Relaxed structures from a DFT study of P on S's site beside a vacancy of S across the layer in free-standing monolayer 2H-WS2

They can include metastable forms and reference structures, such as a clean host or a free molecule. Learned potentials proposed many of the starting structures, and made any amorphous part.

A slab (PS70W36, charge +1, net moment 2 μB), relaxed in HSE06:
107
Lattice="18.9535 0 0 -9.4768 16.4142 0 0 0 19" pbc="T T F"
S 6.306 1.816 7.927
S 9.476 1.817 7.917
S 12.648 1.816 7.926
S 4.725 4.551 7.928
S 7.893 4.555 7.907
S 11.06 4.554 7.906
S 14.228 4.552 7.926
S -3.146 7.288 7.927
S 3.146 7.288 7.928
S 6.311 7.294 7.907
S 9.476 7.295 7.901
S 12.642 7.294 7.906
S -4.733 10.034 7.916
S -1.575 10.026 7.93
S 1.575 10.025 7.931
S 4.732 10.034 7.917
S 7.895 10.037 7.907
S 11.059 10.036 7.906
S -6.317 12.781 7.926
S -3.161 12.772 7.93
S 0 12.766 7.931
S 3.162 12.773 7.93
S 6.317 12.78 7.927
S 9.477 12.782 7.926
S -1.586 15.501 7.93
S 1.586 15.501 7.93
S 3.097 1.817 7.978
S 15.858 1.817 7.976
S -1.542 4.509 7.977
S 1.542 4.509 7.978
S 0 7.262 7.955
S -4.767 15.519 7.955
S 4.767 15.519 7.954
S -7.922 15.56 7.977
S 7.923 15.56 7.978
W 3.134 0.014 9.535
W 6.314 0.001 9.492
W 9.478 -0.001 9.481
W 12.639 0.003 9.491
W 15.818 0.013 9.534
W 4.738 2.732 9.49
W 7.896 2.736 9.471
W 11.057 2.735 9.47
W 14.219 2.733 9.488
W 0 5.443 9.535
W -3.156 5.47 9.489
W 3.154 5.472 9.49
W 6.317 5.47 9.467
W 9.477 5.47 9.459
W 12.636 5.471 9.465
W -4.738 8.206 9.47
W -1.58 8.204 9.492
W 1.58 8.202 9.493
W 4.739 8.206 9.472
W 7.896 8.208 9.459
W 11.057 8.207 9.459
W -6.319 10.943 9.47
W -3.158 10.942 9.481
W 0 10.942 9.488
W 3.158 10.943 9.482
W 6.318 10.942 9.471
W 9.477 10.944 9.466
W -7.896 13.681 9.489
W -4.741 13.68 9.492
W -1.581 13.679 9.487
W 1.58 13.678 9.487
W 4.743 13.68 9.492
W 7.895 13.683 9.489
W 1.587 2.738 9.583
W 17.366 2.741 9.584
W 9.479 16.404 9.584
P 0 1.823 11.05
S 6.328 1.83 11.041
S 9.477 1.829 11.03
S 12.627 1.831 11.039
S 4.751 4.566 11.035
S 7.902 4.564 11.021
S 11.053 4.564 11.021
S 14.202 4.567 11.033
S -3.17 7.3 11.039
S 3.169 7.3 11.041
S 6.324 7.296 11.022
S 9.477 7.295 11.014
S 12.63 7.296 11.021
S -4.744 10.028 11.029
S -1.582 10.032 11.043
S 1.582 10.032 11.044
S 4.743 10.028 11.03
S 7.9 10.025 11.021
S 11.054 10.025 11.021
S -6.319 12.755 11.04
S -3.159 12.763 11.043
S 0 12.767 11.044
S 3.159 12.764 11.043
S 6.319 12.755 11.04
S 9.477 12.752 11.034
S -1.576 15.504 11.043
S 1.577 15.504 11.043
S 3.182 1.848 11.099
S 15.772 1.848 11.097
S -1.613 4.567 11.098
S 1.611 4.566 11.098
S -0.001 7.301 11.057
S -7.907 15.469 11.098
S -4.734 15.499 11.057
S 4.733 15.5 11.056
S 7.907 15.47 11.098

A slab (PS70W36, net moment 1 μB), relaxed in HSE06:
107
Lattice="18.9535 0 0 -9.4768 16.4142 0 0 0 19" pbc="T T F"
S 6.299 1.818 7.922
S 9.477 1.818 7.91
S 12.654 1.818 7.922
S 4.721 4.549 7.923
S 14.232 4.549 7.923
S 7.892 4.554 7.9
S 11.062 4.554 7.9
S -3.145 7.282 7.922
S 3.145 7.282 7.922
S 6.31 7.293 7.9
S 9.477 7.295 7.892
S 12.643 7.293 7.9
S -4.734 10.033 7.91
S -1.576 10.021 7.924
S 1.576 10.021 7.924
S 4.734 10.033 7.91
S 7.895 10.038 7.9
S 11.058 10.038 7.9
S -6.322 12.785 7.922
S -3.165 12.774 7.924
S 0 12.766 7.923
S 3.165 12.774 7.924
S 6.322 12.785 7.922
S 9.477 12.786 7.923
S -1.589 15.504 7.924
S 1.589 15.504 7.924
S 3.09 1.817 7.98
S 15.864 1.817 7.98
S -1.539 4.502 7.98
S 1.54 4.502 7.98
S 0 7.254 7.955
S -4.774 15.523 7.955
S 4.774 15.523 7.955
S -7.927 15.565 7.98
S 7.927 15.565 7.98
W 3.132 0.015 9.541
W 6.313 0.004 9.489
W 9.477 0 9.475
W 12.641 0.004 9.489
W 15.821 0.015 9.541
W 4.733 2.734 9.492
W 7.895 2.735 9.465
W 11.059 2.735 9.465
W 14.22 2.734 9.492
W 0 5.441 9.541
W -3.155 5.468 9.492
W 3.155 5.467 9.492
W 6.318 5.471 9.462
W 9.477 5.47 9.452
W 12.636 5.471 9.462
W -4.737 8.205 9.465
W -1.581 8.2 9.489
W 1.581 8.2 9.489
W 4.737 8.205 9.466
W 7.896 8.207 9.452
W 11.057 8.207 9.452
W -6.319 10.945 9.465
W -3.159 10.943 9.475
W 0 10.94 9.48
W 3.159 10.943 9.475
W 6.319 10.945 9.465
W 9.477 10.943 9.462
W -7.899 13.683 9.492
W -4.745 13.681 9.489
W -1.582 13.68 9.48
W 1.582 13.68 9.48
W 4.745 13.681 9.489
W 7.899 13.683 9.492
W 1.585 2.739 9.597
W 17.368 2.739 9.598
W 9.477 16.407 9.597
S 6.328 1.831 11.04
S 9.477 1.829 11.024
S 12.626 1.831 11.04
S 4.753 4.568 11.035
S 7.902 4.564 11.016
S 11.052 4.564 11.016
S 14.201 4.568 11.035
S -3.17 7.3 11.04
S 3.17 7.3 11.04
S 6.324 7.297 11.016
S 9.477 7.295 11.007
S 12.629 7.297 11.016
S -4.743 10.028 11.024
S -1.582 10.033 11.038
S 1.582 10.033 11.038
S 4.743 10.028 11.024
S 7.899 10.024 11.016
S 11.054 10.024 11.016
S 9.477 12.75 11.035
S -6.319 12.754 11.04
S -3.159 12.763 11.038
S 0 12.766 11.036
S 3.159 12.763 11.038
S 6.319 12.754 11.04
S -1.576 15.504 11.038
S 1.576 15.504 11.038
P 0 1.823 11.068
S 3.182 1.849 11.107
S 15.771 1.849 11.108
S -1.613 4.567 11.107
S 1.613 4.567 11.107
S 0 7.302 11.059
S -7.908 15.469 11.107
S -4.732 15.498 11.059
S 4.732 15.498 11.059
S 7.908 15.469 11.107

A slab (PS70W36, charge +1), relaxed in rev-vdW-DF2:
107
Lattice="19.0394 0 0 -9.5197 16.4886 0 0 0 19" pbc="T T F"
S 6.344 1.826 7.898
S 9.519 1.825 7.886
S 12.695 1.826 7.895
S 15.9 1.829 7.949
S -1.568 4.554 7.949
S 4.754 4.577 7.904
S 7.931 4.577 7.875
S 11.107 4.577 7.874
S 14.284 4.578 7.9
S -3.167 7.331 7.895
S 0 7.291 7.936
S 3.167 7.33 7.896
S 6.343 7.329 7.874
S 9.519 7.329 7.868
S 12.696 7.33 7.874
S -4.755 10.08 7.886
S -1.583 10.07 7.9
S 1.582 10.07 7.9
S 4.754 10.08 7.885
S 7.931 10.079 7.874
S 11.108 10.08 7.875
S -6.342 12.83 7.898
S -3.178 12.832 7.902
S 0 12.825 7.902
S 3.177 12.831 7.9
S 6.342 12.83 7.896
S 9.52 12.832 7.904
S -4.792 15.592 7.94
S -1.595 15.573 7.902
S 1.594 15.572 7.9
S 4.793 15.592 7.937
S 3.14 1.828 7.952
S 1.567 4.552 7.951
S -7.946 15.604 7.952
S 7.948 15.604 7.951
W 9.52 5.497 9.446
W 7.934 8.244 9.446
W 11.105 8.244 9.446
W 3.148 0.015 9.541
W 6.349 0.006 9.487
W 9.52 -0.001 9.471
W 12.691 0.006 9.484
W 15.892 0.015 9.538
W 4.781 2.746 9.487
W 14.258 2.746 9.483
W 7.937 2.751 9.461
W 11.102 2.751 9.46
W -3.182 5.517 9.483
W -0.001 5.468 9.537
W 3.181 5.516 9.485
W 6.355 5.502 9.457
W 12.684 5.502 9.455
W -1.593 8.244 9.484
W 1.593 8.243 9.484
W 4.764 8.247 9.459
W 14.275 8.247 9.459
W -3.173 10.993 9.471
W 0 10.99 9.476
W 3.173 10.993 9.47
W 6.347 10.988 9.46
W 9.52 10.982 9.457
W 12.693 10.988 9.461
W -7.92 13.724 9.487
W -4.764 13.735 9.487
W -1.588 13.741 9.478
W 1.588 13.741 9.476
W 4.764 13.736 9.484
W 7.92 13.724 9.485
W 1.694 2.81 9.593
W 17.346 2.811 9.59
W 9.521 16.365 9.595
P -0.001 1.833 10.791
S 9.521 1.838 11.039
S 4.787 4.597 11.047
S 7.943 4.588 11.031
S 11.098 4.588 11.03
S 14.252 4.597 11.045
S 6.357 7.333 11.03
S 9.52 7.329 11.021
S 12.682 7.332 11.029
S -4.764 10.073 11.039
S 4.764 10.074 11.038
S 7.934 10.065 11.03
S 11.104 10.065 11.031
S 9.519 12.792 11.047
S 6.375 1.84 11.058
S 12.666 1.839 11.055
S 3.243 1.856 11.132
S 15.796 1.857 11.127
S -1.643 4.63 11.127
S 1.642 4.63 11.128
S -3.193 7.349 11.055
S 0 7.341 11.068
S 3.193 7.349 11.056
S -1.589 10.08 11.053
S 1.59 10.081 11.052
S -6.339 12.796 11.058
S -3.171 12.819 11.055
S 0 12.824 11.051
S 3.171 12.82 11.052
S 6.339 12.797 11.056
S -7.919 15.498 11.132
S 7.919 15.499 11.13
S -4.749 15.566 11.072
S -1.581 15.573 11.055
S 1.582 15.573 11.053
S 4.749 15.566 11.068

A slab (PS70W36, net moment 1 μB), relaxed in rev-vdW-DF2:
107
Lattice="19.0394 0 0 -9.5197 16.4886 0 0 0 19" pbc="T T F"
S 6.328 1.827 7.905
S 9.52 1.827 7.894
S 12.712 1.827 7.905
S 4.742 4.57 7.906
S 7.927 4.574 7.884
S 11.112 4.575 7.884
S 14.297 4.57 7.906
S -3.159 7.315 7.905
S 0 7.287 7.937
S 3.159 7.314 7.905
S 6.339 7.326 7.884
S 9.52 7.328 7.877
S 12.7 7.326 7.884
S -4.756 10.079 7.894
S -1.583 10.067 7.907
S 1.583 10.067 7.907
S 4.756 10.079 7.894
S 7.931 10.084 7.884
S 11.108 10.084 7.884
S -6.351 12.843 7.905
S -3.179 12.832 7.907
S 0 12.824 7.907
S 3.179 12.832 7.907
S 6.351 12.843 7.905
S 9.52 12.845 7.906
S -4.795 15.593 7.937
S -1.596 15.574 7.907
S 1.596 15.574 7.907
S 4.795 15.593 7.937
S 3.1 1.826 7.965
S 15.939 1.827 7.965
S -1.546 4.52 7.965
S 1.546 4.519 7.965
S -7.965 15.638 7.965
S 7.965 15.638 7.965
W 3.148 0.014 9.541
W 6.341 0.004 9.489
W 9.52 0 9.475
W 12.698 0.004 9.489
W 15.891 0.014 9.541
W 4.754 2.746 9.491
W 7.93 2.747 9.466
W 11.109 2.747 9.466
W 14.285 2.746 9.491
W -3.169 5.492 9.491
W 0 5.467 9.541
W 3.169 5.492 9.491
W 6.346 5.495 9.463
W 9.52 5.495 9.454
W 12.694 5.496 9.463
W -4.758 8.242 9.466
W -1.588 8.238 9.489
W 1.588 8.238 9.489
W 4.758 8.242 9.466
W 7.932 8.245 9.454
W 11.107 8.245 9.454
W -6.347 10.995 9.466
W -3.173 10.992 9.475
W 0 10.99 9.481
W 3.173 10.992 9.475
W 6.347 10.995 9.466
W 9.52 10.993 9.463
W -7.934 13.746 9.491
W -4.766 13.743 9.489
W -1.589 13.741 9.481
W 1.589 13.742 9.481
W 4.766 13.743 9.489
W 7.934 13.746 9.491
W 0 0.001 9.599
W -1.586 2.747 9.599
W 1.586 2.747 9.599
S 9.52 1.837 11.042
S 7.937 4.584 11.034
S 11.102 4.584 11.035
S 6.352 7.329 11.034
S 9.52 7.328 11.027
S 12.687 7.329 11.035
S -4.765 10.073 11.042
S 4.764 10.073 11.042
S 7.935 10.071 11.034
S 11.105 10.07 11.035
P 0 1.832 11.097
S 6.356 1.839 11.058
S 12.684 1.839 11.058
S 3.198 1.854 11.123
S 15.842 1.854 11.122
S -1.618 4.59 11.123
S 1.618 4.59 11.122
S 4.773 4.587 11.052
S 14.266 4.588 11.053
S -3.184 7.333 11.058
S 0 7.337 11.076
S 3.184 7.333 11.057
S -1.589 10.078 11.056
S 1.59 10.078 11.056
S -6.348 12.813 11.058
S -3.173 12.821 11.056
S 0 12.824 11.054
S 3.173 12.821 11.056
S 6.348 12.813 11.058
S 9.52 12.809 11.053
S -7.94 15.54 11.123
S 7.94 15.54 11.122
S -4.752 15.568 11.076
S -1.584 15.574 11.056
S 1.584 15.574 11.056
S 4.752 15.568 11.076

A slab (PS70W36, charge -1), relaxed in rev-vdW-DF2:
107
Lattice="19.0394 0 0 -9.5197 16.4886 0 0 0 19" pbc="T T F"
S 6.319 1.827 7.822
S 9.52 1.828 7.813
S 12.721 1.827 7.822
S 4.736 4.566 7.82
S 7.925 4.573 7.805
S 11.115 4.573 7.805
S 14.304 4.566 7.82
S -3.155 7.307 7.822
S 0 7.289 7.845
S 3.155 7.306 7.822
S 6.337 7.325 7.805
S 9.52 7.328 7.799
S 12.703 7.325 7.805
S -4.756 10.078 7.813
S -1.583 10.067 7.824
S 1.584 10.067 7.824
S 4.757 10.078 7.813
S 7.932 10.087 7.805
S 11.108 10.087 7.805
S -3.18 12.832 7.824
S 0 12.824 7.823
S 3.18 12.832 7.824
S -6.356 12.851 7.822
S 6.356 12.851 7.822
S 9.52 12.852 7.82
S -4.794 15.592 7.845
S -1.596 15.574 7.824
S 1.597 15.574 7.824
S 4.795 15.592 7.845
S 3.078 1.824 7.874
S 15.962 1.824 7.874
S -1.532 4.501 7.873
S 1.533 4.501 7.874
S -7.974 15.659 7.874
S 7.975 15.659 7.874
W 3.147 0.015 9.446
W 6.337 0.002 9.402
W 9.52 0 9.392
W 12.703 0.002 9.402
W 15.893 0.015 9.446
W 4.737 2.745 9.403
W 7.926 2.744 9.384
W 11.114 2.744 9.384
W 14.303 2.745 9.403
W -3.159 5.477 9.403
W 0 5.465 9.446
W 3.159 5.477 9.403
W 6.339 5.492 9.381
W 9.52 5.494 9.374
W 12.701 5.492 9.381
W -4.753 8.239 9.384
W -1.583 8.234 9.402
W 1.584 8.234 9.402
W 4.753 8.239 9.384
W 7.931 8.245 9.374
W 11.109 8.245 9.374
W -6.347 11.001 9.384
W -3.173 10.992 9.392
W 0 10.99 9.397
W 3.173 10.992 9.392
W 6.348 11.001 9.384
W 9.52 11.001 9.381
W -4.767 13.748 9.402
W -1.588 13.741 9.397
W 1.589 13.741 9.397
W 4.767 13.748 9.402
W -7.942 13.762 9.404
W 7.943 13.762 9.404
W 0.001 0.092 9.497
W -1.506 2.702 9.497
W 1.507 2.702 9.497
S 9.52 7.328 10.946
S 6.341 1.838 10.969
S 9.52 1.837 10.958
S 12.7 1.838 10.969
S 3.154 1.853 11.021
S 15.886 1.853 11.021
S -1.595 4.552 11.021
S 1.595 4.552 11.021
S 4.759 4.58 10.966
S 7.933 4.581 10.951
S 11.107 4.581 10.951
S 14.281 4.579 10.966
S -3.175 7.32 10.969
S 0 7.328 10.988
S 3.176 7.32 10.969
S 6.348 7.327 10.951
S 12.692 7.327 10.951
S -4.763 10.074 10.958
S -1.589 10.075 10.97
S 1.589 10.075 10.97
S 4.764 10.074 10.958
S 7.935 10.076 10.951
S 11.105 10.076 10.951
S -6.355 12.827 10.97
S -3.175 12.823 10.97
S 0 12.824 10.97
S 3.176 12.823 10.97
S 6.355 12.827 10.97
S 9.52 12.825 10.966
S -7.961 15.579 11.021
S -4.759 15.572 10.989
S -1.586 15.575 10.97
S 1.587 15.575 10.97
S 4.76 15.572 10.989
S 7.962 15.579 11.021
P 0 1.832 11.201
